Relaxed point defects in NiS (P63/mmc)

Each is one defect in a periodic cell, named by the atoms that it adds and removes. Nearby atoms may have rearranged, and its site needn't be the most stable one. Unless it was free, the lattice is the bulk crystal's, which may come from another functional.

One interstitial Ni atom (Ni37S36), relaxed in r2SCAN with the lattice free:
73
Lattice="5.1756 8.9814 -0.0312 10.4697 -0.0507 0.1563 0.0457 -23.9899 -10.566" pbc="T T T"
Ni 3.511 -18.025 -10.575
Ni 9.025 -15.219 -10.378
Ni 6.979 -14.039 -9.901
S 5.139 -12.977 -9.357
S 3.554 -16.016 -9.259
S 1.799 -19.062 -9.249
S 8.758 -19.062 -9.152
S 5.283 -19.041 -9.192
S 12.22 -13.056 -9.173
S 7.167 -16.107 -9.096
S 10.619 -16.134 -9.063
S 8.865 -13.161 -9.106
Ni 5.268 -9.092 -7.95
Ni 5.316 -15.086 -7.914
Ni 1.847 -15.03 -7.93
Ni 7.056 -12.065 -7.925
Ni 3.509 -12.033 -7.944
Ni 8.75 -9.071 -7.904
Ni 10.54 -12.075 -7.799
Ni 12.247 -9.113 -7.809
Ni 8.876 -15.125 -7.725
S 3.565 -14.038 -6.586
S 5.276 -11.069 -6.596
S 7.014 -8.066 -6.587
S 7.035 -14.06 -6.515
S 8.755 -11.062 -6.529
S 12.245 -11.08 -6.45
S 10.479 -8.07 -6.539
S 10.571 -14.074 -6.416
S 13.996 -8.13 -6.437
Ni 5.25 -9.053 -5.262
Ni 1.753 -9.026 -5.285
Ni 3.482 -6.026 -5.304
Ni 6.988 -6.038 -5.272
Ni 8.709 -3.057 -5.271
Ni 5.21 -3.026 -5.306
Ni 7.012 -12.05 -5.194
Ni 8.734 -9.052 -5.185
Ni 10.464 -6.059 -5.215
S 1.708 -7.008 -3.988
S 5.206 -7.015 -3.963
S 3.445 -3.992 -3.999
S 5.169 -1.012 -3.988
S 8.716 -7.041 -3.864
S 6.971 -4.015 -3.932
S 10.441 -4.049 -3.871
S 8.671 -1.065 -3.942
S 12.164 -1.057 -3.885
Ni 3.435 -5.991 -2.656
Ni 6.936 -6.009 -2.622
Ni 5.19 -2.981 -2.628
Ni 6.887 -0.035 -2.638
Ni 10.382 -0.028 -2.643
Ni 10.438 -6.046 -2.499
Ni 8.696 -3.04 -2.539
Ni 12.171 -3.039 -2.509
Ni 13.871 -0.04 -2.471
S 8.573 0.996 -1.355
S 10.322 4.031 -1.365
S 3.48 -1.992 -1.281
S 5.178 0.955 -1.292
S 12.052 1.013 -1.338
S 6.878 3.994 -1.334
S 6.97 -2.04 -1.223
S 10.45 -2.026 -1.169
S 13.878 3.923 -1.19
Ni 10.173 0.042 -0.056
Ni 11.953 3.132 -0.067
Ni 5.162 2.958 0.033
Ni 8.606 3.003 -0.013
Ni 6.918 6.005 0.022
Ni 10.432 5.933 0.081
Ni 12.162 8.935 0.071
